Relaxed structures from a DFT study of interstitial H at the coincidence interface of C54 TiSi2(001) with Ta-terminated WC-type TaN(0001)

They can include metastable forms and reference structures, such as a clean host or a free molecule. Learned potentials proposed many of the starting structures, and made any amorphous part.

A periodic cell (HN57Si84Ta76Ti42), relaxed in r2SCAN with the first 59 atoms held:
260
Lattice="11.873 4.1324 0 2.3153 12.3972 0 0.4343 0.3208 24.1686" pbc="T T T"
Si 9.677 5.184 0.043
Si 1.862 6.778 0.019
Si 11.534 9.243 0.044
Si 6.886 9.517 0.03
Si 9.254 13.651 0
Si 4.654 2.365 0.056
Si 4.646 5.151 0.074
Si 6.914 6.719 0.055
Si 11.966 6.687 0.053
Ti 7.105 4.066 0.214
Ti 4.449 7.797 0.209
Si 2.211 9.549 0.192
Ti 6.93 12.13 0.25
Si 11.642 14.684 0.176
Ti 2.358 3.856 0.275
Ti 9.185 8.05 0.252
Ti 11.47 12.011 0.262
Ti 2.332 12.211 0.251
Si 2.337 1.17 0.476
Si 9.191 10.695 0.472
N 4.454 2.196 20.539
N 1.575 2.393 20.547
N 8.96 4.377 20.502
N 6.085 4.59 20.497
N 3.201 4.788 20.518
N 10.556 6.762 20.51
N 7.686 6.989 20.485
N 4.837 7.207 20.481
N 1.982 7.398 20.511
N 12.201 9.172 20.499
N 9.325 9.377 20.541
N 6.466 9.595 20.469
N 3.54 9.807 20.475
N 8.063 11.978 20.526
N 5.159 12.203 20.525
N 12.563 14.166 20.527
N 9.671 14.342 20.477
N 14.159 16.542 20.509
N 10.945 11.767 20.552
Ta 7.452 3.585 21.884
Ta 4.952 8.907 21.865
Ta 6.556 11.261 21.943
Ta 8.157 13.649 21.947
Ta 4.6 3.892 22.011
Ta 1.677 4.059 21.974
Ta 11.893 5.793 21.985
Ta 8.993 6.063 21.969
Ta 6.201 6.26 21.992
Ta 3.402 6.442 21.974
Ta 10.73 8.451 21.969
Ta 7.803 8.623 21.984
Ta 2.095 9.028 22.011
Ta 12.369 10.837 21.98
Ta 3.634 11.432 21.972
Ta 11.091 13.462 21.982
Ta 12.641 15.888 22.016
Ta 2.965 1.464 22.104
Ta 9.436 11.041 22.095
Si 5.025 10.939 24.163
Ti 3.357 5.923 2.217
Ti 8.18 5.929 2.208
Si 8.246 3.186 2.304
Si 5.746 4.522 2.288
Si 10.538 4.509 2.31
Si 0.972 4.554 2.294
Si 5.792 7.326 2.285
Si 10.563 7.304 2.267
Si 3.291 8.661 2.297
Ti 5.72 10.053 2.285
Si 12.855 11.476 2.322
Ti 8.128 14.201 2.311
Ti 1.024 1.825 2.396
Si 3.483 3.158 2.386
Si 8.051 8.701 2.359
Ti 10.509 10.032 2.392
Si 3.42 11.456 2.38
Si 8.096 11.475 2.422
Si 5.759 12.79 2.428
Si 10.431 12.799 2.404
Ti 12.863 14.193 2.37
Si 8.114 4.551 4.432
Ti 5.764 5.92 4.444
Ti 10.535 5.925 4.436
Si 3.417 7.292 4.428
Si 8.184 7.296 4.421
Si 5.697 8.644 4.424
Si 1.006 0.402 4.483
Ti 3.411 1.804 4.524
Si 1.064 3.22 4.504
Si 5.83 3.207 4.476
Si 3.353 4.552 4.457
Si 10.471 8.631 4.485
Ti 3.357 10.034 4.46
Ti 8.108 10.05 4.492
Ti 12.876 10.055 4.464
Si 5.757 11.415 4.479
Si 10.507 11.446 4.494
Si 8.073 12.834 4.507
Si 12.833 12.803 4.478
Ti 10.477 14.222 4.484
Si 12.878 15.585 4.479
Ti 6.933 7.976 6.544
Si 2.16 2.488 6.648
Si 6.926 2.488 6.639
Ti 4.577 3.855 6.622
Ti 9.343 3.862 6.605
Si 2.228 5.226 6.631
Si 6.991 5.233 6.608
Si 11.75 5.28 6.586
Si 4.514 6.57 6.593
Si 9.283 6.564 6.562
Ti 2.182 7.955 6.58
Ti 11.684 7.989 6.631
Si 4.585 9.336 6.558
Si 9.341 9.377 6.587
Si 2.15 10.73 6.574
Si 11.655 10.726 6.593
Si 6.902 10.76 6.589
Ti 4.553 12.127 6.578
Ti 9.301 12.146 6.608
Si 6.965 13.532 6.641
Si 11.7 13.508 6.583
Si 6.914 9.389 8.643
Si 4.573 10.685 8.639
Si 2.295 1.084 8.711
Si 6.868 6.624 8.681
Ti 9.328 7.956 8.674
Si 2.24 9.371 8.662
Si 9.243 10.722 8.684
Ti 11.679 12.125 8.699
Si 11.663 14.843 8.734
Ti 14.026 16.27 8.684
Si 4.565 2.462 8.793
Ti 6.993 3.863 8.85
Si 9.376 5.229 8.781
Si 4.619 5.261 8.767
Si 2.11 6.589 8.757
Si 11.662 6.607 8.794
Ti 4.541 7.974 8.76
Si 11.674 9.41 8.76
Ti 6.946 12.124 8.778
Si 9.37 13.516 8.773
Ti 2.173 3.855 8.861
Si 8.02 8.627 10.594
Si 3.527 11.535 10.583
Ti 1.166 1.768 10.817
Ti 8.006 5.977 10.8
Ti 10.297 9.947 10.821
Ti 5.744 10.056 10.823
Ti 13.009 14.253 10.771
Ti 3.275 5.719 10.851
Si 12.887 11.588 10.871
Si 10.451 12.622 10.89
Ti 8.228 14.383 10.864
Si 3.452 3.08 11.002
Si 8.477 3.076 11.019
Si 5.738 4.639 11.011
Si 10.705 4.669 11.001
Si 10.338 7.199 11.025
Si 5.726 7.448 11.025
Si 5.801 12.697 11.028
Si 3.405 8.484 11.065
Si 12.556 8.816 11.056
Si 8.075 11.562 11.078
H 13.952 14.847 12.355
Ta 7.823 8.652 13.142
Ta 2.991 1.509 13.241
Ta 4.586 3.869 13.248
Ta 6.188 6.231 13.245
Ta 12.351 10.765 13.234
Ta 3.71 11.493 13.16
Ta 11.017 13.49 13.224
Ta 7.375 3.669 13.266
Ta 1.783 4.048 13.275
Ta 11.936 5.803 13.278
Ta 9.113 6.062 13.265
Ta 10.753 8.445 13.266
Ta 4.939 8.869 13.287
Ta 2.014 9.02 13.274
Ta 9.476 11.072 13.265
Ta 6.548 11.258 13.299
Ta 12.573 15.817 13.265
Ta 3.331 6.512 13.368
Ta 8.151 13.591 13.366
N 1.587 2.398 14.735
N 8.939 4.373 14.724
N 6.067 4.596 14.749
N 10.585 6.781 14.745
N 7.711 6.987 14.691
N 12.238 9.138 14.738
N 9.331 9.377 14.692
N 6.449 9.588 14.71
N 3.547 9.817 14.712
N 10.948 11.773 14.717
N 5.155 12.205 14.706
N 12.545 14.152 14.725
N 9.66 14.381 14.739
N 14.149 16.535 14.7
N 4.469 2.198 14.753
N 3.219 4.814 14.762
N 4.848 7.203 14.758
N 1.924 7.413 14.761
N 8.058 11.951 14.772
Ta 7.829 8.649 16.141
Ta 3.666 11.476 16.148
Ta 2.966 1.466 16.177
Ta 7.465 3.645 16.167
Ta 4.583 3.86 16.184
Ta 1.71 4.072 16.181
Ta 11.961 5.817 16.169
Ta 9.083 6.043 16.161
Ta 6.21 6.262 16.166
Ta 3.327 6.473 16.19
Ta 10.705 8.43 16.169
Ta 4.942 8.87 16.162
Ta 2.056 9.085 16.171
Ta 12.317 10.822 16.174
Ta 9.441 11.033 16.175
Ta 6.554 11.253 16.172
Ta 11.049 13.428 16.167
Ta 8.166 13.644 16.191
Ta 12.657 15.825 16.163
N 4.463 2.19 17.636
N 1.588 2.405 17.633
N 8.967 4.37 17.613
N 6.085 4.587 17.619
N 3.206 4.8 17.633
N 10.582 6.763 17.62
N 7.706 6.986 17.61
N 4.828 7.199 17.616
N 1.942 7.415 17.627
N 12.202 9.154 17.626
N 9.322 9.374 17.618
N 6.446 9.591 17.607
N 3.554 9.813 17.607
N 10.937 11.762 17.625
N 8.057 11.976 17.629
N 5.165 12.202 17.62
N 12.549 14.157 17.619
N 9.67 14.369 17.622
N 14.159 16.547 17.614
Ta 4.942 8.868 19.046
Ta 2.964 1.466 19.099
Ta 7.467 3.64 19.058
Ta 4.584 3.856 19.082
Ta 1.703 4.074 19.084
Ta 11.956 5.818 19.078
Ta 9.082 6.038 19.065
Ta 6.203 6.254 19.06
Ta 3.328 6.466 19.075
Ta 10.699 8.433 19.075
Ta 7.826 8.655 19.059
Ta 2.059 9.083 19.072
Ta 12.321 10.821 19.079
Ta 9.443 11.038 19.096
Ta 6.556 11.26 19.067
Ta 3.668 11.478 19.064
Ta 11.054 13.424 19.075
Ta 8.168 13.642 19.077
Ta 12.662 15.821 19.073

A periodic cell (HN57Si84Ta76Ti42), relaxed in r2SCAN with the first 59 atoms held:
260
Lattice="11.873 4.1324 0 2.3153 12.3972 0 0.4343 0.3208 24.1686" pbc="T T T"
Si 9.677 5.184 0.043
Si 1.862 6.778 0.019
Si 11.534 9.243 0.044
Si 6.886 9.517 0.03
Si 9.254 13.651 0
Si 4.654 2.365 0.056
Si 4.646 5.151 0.074
Si 6.914 6.719 0.055
Si 11.966 6.687 0.053
Ti 7.105 4.066 0.214
Ti 4.449 7.797 0.209
Si 2.211 9.549 0.192
Ti 6.93 12.13 0.25
Si 11.642 14.684 0.176
Ti 2.358 3.856 0.275
Ti 9.185 8.05 0.252
Ti 11.47 12.011 0.262
Ti 2.332 12.211 0.251
Si 2.337 1.17 0.476
Si 9.191 10.695 0.472
N 4.454 2.196 20.539
N 1.575 2.393 20.547
N 8.96 4.377 20.502
N 6.085 4.59 20.497
N 3.201 4.788 20.518
N 10.556 6.762 20.51
N 7.686 6.989 20.485
N 4.837 7.207 20.481
N 1.982 7.398 20.511
N 12.201 9.172 20.499
N 9.325 9.377 20.541
N 6.466 9.595 20.469
N 3.54 9.807 20.475
N 8.063 11.978 20.526
N 5.159 12.203 20.525
N 12.563 14.166 20.527
N 9.671 14.342 20.477
N 14.159 16.542 20.509
N 10.945 11.767 20.552
Ta 7.452 3.585 21.884
Ta 4.952 8.907 21.865
Ta 6.556 11.261 21.943
Ta 8.157 13.649 21.947
Ta 4.6 3.892 22.011
Ta 1.677 4.059 21.974
Ta 11.893 5.793 21.985
Ta 8.993 6.063 21.969
Ta 6.201 6.26 21.992
Ta 3.402 6.442 21.974
Ta 10.73 8.451 21.969
Ta 7.803 8.623 21.984
Ta 2.095 9.028 22.011
Ta 12.369 10.837 21.98
Ta 3.634 11.432 21.972
Ta 11.091 13.462 21.982
Ta 12.641 15.888 22.016
Ta 2.965 1.464 22.104
Ta 9.436 11.041 22.095
Si 5.025 10.939 24.163
Ti 3.36 5.926 2.218
Ti 8.182 5.931 2.208
Si 8.25 3.189 2.304
Si 5.749 4.526 2.289
Si 10.54 4.512 2.31
Si 0.975 4.557 2.294
Si 5.795 7.33 2.285
Si 10.566 7.307 2.265
Si 3.294 8.665 2.297
Ti 5.723 10.057 2.283
Si 12.858 11.481 2.322
Ti 8.132 14.205 2.311
Ti 1.027 1.829 2.396
Si 3.487 3.162 2.385
Si 8.054 8.704 2.358
Ti 10.512 10.035 2.391
Si 3.423 11.46 2.379
Si 8.099 11.479 2.421
Si 5.763 12.795 2.426
Si 10.434 12.803 2.404
Ti 12.866 14.197 2.371
Si 8.122 4.555 4.433
Ti 5.772 5.924 4.444
Ti 10.542 5.93 4.435
Si 3.424 7.297 4.429
Si 8.194 7.299 4.418
Si 5.702 8.649 4.423
Si 1.013 0.405 4.48
Ti 3.419 1.808 4.524
Si 1.072 3.225 4.503
Si 5.838 3.212 4.476
Si 3.36 4.556 4.458
Si 10.481 8.634 4.483
Ti 3.365 10.039 4.459
Ti 8.118 10.053 4.489
Ti 12.884 10.059 4.463
Si 5.764 11.418 4.474
Si 10.517 11.45 4.493
Si 8.082 12.837 4.505
Si 12.841 12.806 4.479
Ti 10.486 14.226 4.484
Si 12.885 15.59 4.479
Ti 6.943 7.979 6.537
Si 2.171 2.497 6.648
Si 6.937 2.496 6.64
Ti 4.587 3.863 6.622
Ti 9.354 3.868 6.609
Si 2.24 5.237 6.633
Si 7.002 5.238 6.608
Si 11.762 5.29 6.581
Si 4.523 6.58 6.594
Si 9.291 6.567 6.565
Ti 2.193 7.965 6.584
Ti 11.696 7.996 6.631
Si 4.596 9.349 6.56
Si 9.352 9.38 6.583
Si 2.16 10.737 6.574
Si 11.668 10.732 6.592
Si 6.911 10.767 6.579
Ti 4.564 12.137 6.574
Ti 9.314 12.152 6.606
Si 6.977 13.539 6.638
Si 11.711 13.516 6.586
Si 6.941 9.391 8.62
Si 4.571 10.713 8.64
Si 2.309 1.09 8.71
Si 6.879 6.63 8.679
Ti 9.342 7.961 8.674
Si 2.246 9.388 8.669
Si 9.264 10.727 8.678
Ti 11.692 12.13 8.698
Si 11.685 14.847 8.747
Ti 14.043 16.284 8.676
Si 4.583 2.469 8.79
Si 9.394 5.232 8.791
Si 4.629 5.271 8.768
Si 2.119 6.602 8.762
Si 11.676 6.616 8.793
Ti 4.552 7.987 8.762
Si 11.686 9.418 8.76
Ti 6.962 12.127 8.77
Si 9.39 13.521 8.77
Ti 2.188 3.864 8.859
Ti 7.008 3.87 8.85
Si 8.026 8.629 10.591
Si 3.477 11.523 10.603
Ti 1.183 1.79 10.814
Ti 8.007 5.984 10.803
Ti 10.301 9.947 10.821
Ti 5.774 10.064 10.768
Ti 13.038 14.277 10.812
Ti 3.276 5.722 10.854
Si 12.892 11.611 10.883
Si 10.461 12.627 10.884
Ti 8.257 14.391 10.862
Si 3.472 3.083 11.002
Si 8.498 3.107 11.022
Si 5.739 4.642 11.013
Si 10.781 4.626 11.016
Si 10.349 7.183 11.026
Si 5.723 7.452 11.024
Si 5.871 12.755 10.997
Si 3.406 8.501 11.06
Si 12.562 8.827 11.055
Si 8.088 11.558 11.075
H 5.073 10.498 12.429
Ta 7.833 8.648 13.142
Ta 2.981 1.494 13.238
Ta 6.189 6.229 13.246
Ta 12.355 10.764 13.234
Ta 3.608 11.496 13.169
Ta 11.025 13.492 13.218
Ta 7.376 3.67 13.265
Ta 4.584 3.868 13.25
Ta 1.785 4.046 13.276
Ta 11.934 5.806 13.276
Ta 9.114 6.06 13.265
Ta 10.756 8.444 13.265
Ta 4.94 8.839 13.309
Ta 2.021 9.041 13.261
Ta 9.48 11.071 13.266
Ta 6.564 11.271 13.314
Ta 12.585 15.798 13.252
Ta 3.336 6.51 13.371
Ta 8.148 13.591 13.36
N 4.465 2.196 14.749
N 1.585 2.396 14.734
N 8.94 4.371 14.726
N 6.068 4.595 14.749
N 10.584 6.781 14.746
N 7.711 6.986 14.691
N 12.24 9.136 14.738
N 9.332 9.377 14.692
N 6.45 9.588 14.716
N 3.542 9.813 14.717
N 10.949 11.772 14.716
N 5.152 12.206 14.716
N 12.544 14.149 14.725
N 9.658 14.379 14.734
N 14.145 16.532 14.698
N 3.219 4.812 14.764
N 4.849 7.201 14.762
N 1.925 7.413 14.761
N 8.056 11.95 14.766
Ta 7.829 8.648 16.143
Ta 2.965 1.464 16.177
Ta 7.465 3.643 16.166
Ta 4.583 3.858 16.184
Ta 1.71 4.071 16.181
Ta 11.96 5.817 16.169
Ta 9.083 6.041 16.161
Ta 6.211 6.261 16.168
Ta 3.325 6.472 16.192
Ta 10.706 8.429 16.169
Ta 4.941 8.87 16.168
Ta 2.053 9.084 16.17
Ta 12.318 10.821 16.173
Ta 9.441 11.032 16.174
Ta 6.552 11.254 16.175
Ta 3.664 11.475 16.151
Ta 11.047 13.427 16.165
Ta 8.165 13.644 16.188
Ta 12.654 15.823 16.161
N 4.463 2.189 17.635
N 1.587 2.404 17.633
N 8.966 4.369 17.612
N 6.085 4.586 17.619
N 3.205 4.798 17.633
N 10.582 6.763 17.62
N 7.706 6.985 17.611
N 4.827 7.199 17.618
N 1.942 7.414 17.628
N 12.202 9.153 17.626
N 9.323 9.374 17.618
N 6.446 9.591 17.608
N 3.553 9.813 17.609
N 10.937 11.761 17.625
N 8.057 11.975 17.629
N 5.164 12.201 17.621
N 12.547 14.156 17.619
N 9.669 14.368 17.621
N 14.158 16.547 17.615
Ta 4.942 8.868 19.048
Ta 2.963 1.466 19.099
Ta 7.467 3.639 19.057
Ta 4.583 3.855 19.082
Ta 1.703 4.074 19.084
Ta 11.955 5.818 19.078
Ta 9.082 6.038 19.065
Ta 6.203 6.253 19.061
Ta 3.327 6.465 19.075
Ta 10.699 8.433 19.075
Ta 7.826 8.654 19.059
Ta 2.058 9.083 19.073
Ta 12.321 10.821 19.079
Ta 9.443 11.038 19.095
Ta 6.556 11.26 19.068
Ta 3.668 11.477 19.064
Ta 11.054 13.424 19.075
Ta 8.167 13.642 19.076
Ta 12.661 15.821 19.072

A periodic cell (HN57Si84Ta76Ti42), relaxed in r2SCAN with the first 59 atoms held:
260
Lattice="11.873 4.1324 0 2.3153 12.3972 0 0.4343 0.3208 24.1686" pbc="T T T"
Si 9.677 5.184 0.043
Si 1.862 6.778 0.019
Si 11.534 9.243 0.044
Si 6.886 9.517 0.03
Si 9.254 13.651 0
Si 4.654 2.365 0.056
Si 4.646 5.151 0.074
Si 6.914 6.719 0.055
Si 11.966 6.687 0.053
Ti 7.105 4.066 0.214
Ti 4.449 7.797 0.209
Si 2.211 9.549 0.192
Ti 6.93 12.13 0.25
Si 11.642 14.684 0.176
Ti 2.358 3.856 0.275
Ti 9.185 8.05 0.252
Ti 11.47 12.011 0.262
Ti 2.332 12.211 0.251
Si 2.337 1.17 0.476
Si 9.191 10.695 0.472
N 4.454 2.196 20.539
N 1.575 2.393 20.547
N 8.96 4.377 20.502
N 6.085 4.59 20.497
N 3.201 4.788 20.518
N 10.556 6.762 20.51
N 7.686 6.989 20.485
N 4.837 7.207 20.481
N 1.982 7.398 20.511
N 12.201 9.172 20.499
N 9.325 9.377 20.541
N 6.466 9.595 20.469
N 3.54 9.807 20.475
N 8.063 11.978 20.526
N 5.159 12.203 20.525
N 12.563 14.166 20.527
N 9.671 14.342 20.477
N 14.159 16.542 20.509
N 10.945 11.767 20.552
Ta 7.452 3.585 21.884
Ta 4.952 8.907 21.865
Ta 6.556 11.261 21.943
Ta 8.157 13.649 21.947
Ta 4.6 3.892 22.011
Ta 1.677 4.059 21.974
Ta 11.893 5.793 21.985
Ta 8.993 6.063 21.969
Ta 6.201 6.26 21.992
Ta 3.402 6.442 21.974
Ta 10.73 8.451 21.969
Ta 7.803 8.623 21.984
Ta 2.095 9.028 22.011
Ta 12.369 10.837 21.98
Ta 3.634 11.432 21.972
Ta 11.091 13.462 21.982
Ta 12.641 15.888 22.016
Ta 2.965 1.464 22.104
Ta 9.436 11.041 22.095
Si 5.025 10.939 24.163
Ti 3.361 5.929 2.218
Ti 8.183 5.935 2.208
Si 8.25 3.192 2.305
Si 5.749 4.529 2.289
Si 10.541 4.515 2.31
Si 0.975 4.561 2.294
Si 5.795 7.333 2.286
Si 10.566 7.311 2.265
Si 3.294 8.668 2.299
Ti 5.724 10.06 2.284
Si 12.859 11.484 2.323
Ti 8.132 14.208 2.311
Ti 1.027 1.832 2.395
Si 3.487 3.165 2.386
Si 8.054 8.708 2.358
Ti 10.512 10.04 2.391
Si 3.423 11.462 2.38
Si 8.1 11.483 2.421
Si 5.764 12.797 2.427
Si 10.435 12.807 2.404
Ti 12.867 14.2 2.372
Si 8.12 4.56 4.433
Ti 5.77 5.928 4.444
Ti 10.54 5.934 4.433
Si 3.422 7.301 4.431
Si 8.189 7.305 4.42
Si 5.702 8.653 4.426
Si 1.013 0.41 4.48
Ti 3.418 1.812 4.523
Si 1.071 3.228 4.502
Si 5.837 3.216 4.476
Si 3.358 4.56 4.458
Si 10.477 8.639 4.482
Ti 3.364 10.043 4.462
Ti 8.115 10.058 4.491
Ti 12.882 10.063 4.465
Si 5.764 11.423 4.477
Si 10.515 11.455 4.494
Si 8.081 12.841 4.506
Si 12.84 12.81 4.481
Ti 10.485 14.231 4.486
Si 12.885 15.593 4.48
Ti 6.942 7.99 6.544
Si 2.171 2.502 6.647
Si 6.936 2.501 6.64
Ti 4.587 3.87 6.623
Ti 9.352 3.875 6.606
Si 2.239 5.244 6.634
Si 6.999 5.247 6.609
Si 11.759 5.295 6.579
Si 4.523 6.584 6.594
Si 9.291 6.577 6.559
Ti 2.193 7.972 6.587
Ti 11.694 8.006 6.625
Si 4.594 9.353 6.563
Si 9.351 9.389 6.583
Si 2.161 10.747 6.579
Si 11.666 10.741 6.594
Si 6.911 10.771 6.586
Ti 4.563 12.143 6.574
Ti 9.312 12.159 6.608
Si 6.976 13.547 6.638
Si 11.712 13.523 6.588
Si 6.922 9.401 8.642
Si 4.599 10.717 8.64
Si 2.312 1.097 8.706
Si 6.877 6.64 8.683
Ti 9.335 7.97 8.671
Si 2.245 9.398 8.674
Si 9.259 10.733 8.681
Ti 11.694 12.136 8.703
Si 11.682 14.858 8.745
Ti 14.043 16.297 8.682
Si 4.575 2.477 8.79
Ti 7.004 3.876 8.849
Si 9.385 5.245 8.78
Si 4.627 5.275 8.769
Si 2.12 6.609 8.768
Si 11.663 6.627 8.777
Ti 4.547 7.989 8.764
Si 11.684 9.424 8.757
Ti 6.965 12.137 8.771
Si 9.39 13.528 8.774
Ti 2.18 3.871 8.862
Si 8.024 8.636 10.593
Si 3.476 11.439 10.591
Ti 1.152 1.785 10.777
Ti 8.011 5.984 10.801
Ti 10.304 9.953 10.821
Ti 5.76 10.075 10.823
Ti 13.026 14.286 10.812
Ti 3.3 5.751 10.858
Si 12.914 11.627 10.891
Si 10.463 12.629 10.887
Ti 8.241 14.392 10.862
Si 3.449 3.098 10.999
Si 8.481 3.097 11.022
Si 5.746 4.644 11.01
Si 10.706 4.655 11
Si 10.343 7.203 11.019
Si 5.716 7.456 11.023
Si 5.874 12.738 11.003
Si 3.419 8.596 11.056
Si 12.579 8.856 11.053
Si 8.089 11.555 11.079
H 1.437 0.802 12.381
Ta 7.823 8.652 13.141
Ta 4.587 3.872 13.247
Ta 6.185 6.23 13.242
Ta 12.354 10.763 13.235
Ta 3.648 11.413 13.167
Ta 11.026 13.495 13.221
Ta 3.012 1.505 13.251
Ta 7.375 3.669 13.268
Ta 1.786 4.053 13.276
Ta 11.919 5.812 13.288
Ta 9.111 6.06 13.264
Ta 10.755 8.444 13.263
Ta 4.943 8.861 13.289
Ta 2.014 9.029 13.26
Ta 9.478 11.071 13.266
Ta 6.539 11.259 13.298
Ta 12.59 15.797 13.251
Ta 3.329 6.509 13.381
Ta 8.153 13.59 13.361
N 4.467 2.195 14.746
N 1.587 2.394 14.735
N 8.941 4.37 14.724
N 6.067 4.596 14.75
N 10.582 6.779 14.743
N 7.71 6.986 14.69
N 12.24 9.135 14.739
N 9.331 9.376 14.691
N 6.448 9.587 14.709
N 3.543 9.81 14.71
N 10.949 11.771 14.717
N 5.155 12.199 14.714
N 12.544 14.148 14.725
N 9.66 14.379 14.737
N 14.146 16.528 14.701
N 3.218 4.811 14.765
N 4.849 7.2 14.763
N 1.922 7.411 14.768
N 8.057 11.949 14.767
Ta 7.829 8.647 16.14
Ta 3.664 11.472 16.149
Ta 2.966 1.461 16.178
Ta 7.465 3.643 16.166
Ta 4.583 3.857 16.184
Ta 1.71 4.069 16.182
Ta 11.959 5.813 16.171
Ta 9.082 6.039 16.16
Ta 6.21 6.26 16.167
Ta 3.326 6.472 16.193
Ta 10.705 8.428 16.168
Ta 4.943 8.867 16.163
Ta 2.053 9.082 16.17
Ta 12.316 10.82 16.175
Ta 9.44 11.032 16.174
Ta 6.553 11.251 16.171
Ta 11.048 13.426 16.166
Ta 8.166 13.642 16.188
Ta 12.655 15.822 16.161
N 4.463 2.188 17.635
N 1.587 2.403 17.633
N 8.966 4.368 17.612
N 6.085 4.585 17.619
N 3.205 4.797 17.634
N 10.582 6.761 17.62
N 7.706 6.984 17.61
N 4.828 7.198 17.617
N 1.941 7.414 17.628
N 12.201 9.152 17.626
N 9.322 9.373 17.617
N 6.446 9.59 17.607
N 3.553 9.812 17.608
N 10.936 11.76 17.625
N 8.057 11.975 17.628
N 5.164 12.2 17.62
N 12.548 14.155 17.619
N 9.669 14.367 17.621
N 14.159 16.545 17.614
Ta 4.942 8.868 19.047
Ta 2.964 1.465 19.099
Ta 7.467 3.639 19.057
Ta 4.583 3.854 19.083
Ta 1.703 4.073 19.084
Ta 11.955 5.817 19.078
Ta 9.082 6.037 19.065
Ta 6.203 6.253 19.06
Ta 3.327 6.465 19.076
Ta 10.699 8.432 19.075
Ta 7.826 8.654 19.058
Ta 2.058 9.082 19.073
Ta 12.321 10.82 19.08
Ta 9.443 11.038 19.095
Ta 6.556 11.259 19.067
Ta 3.668 11.476 19.064
Ta 11.054 13.424 19.075
Ta 8.167 13.642 19.076
Ta 12.661 15.82 19.072
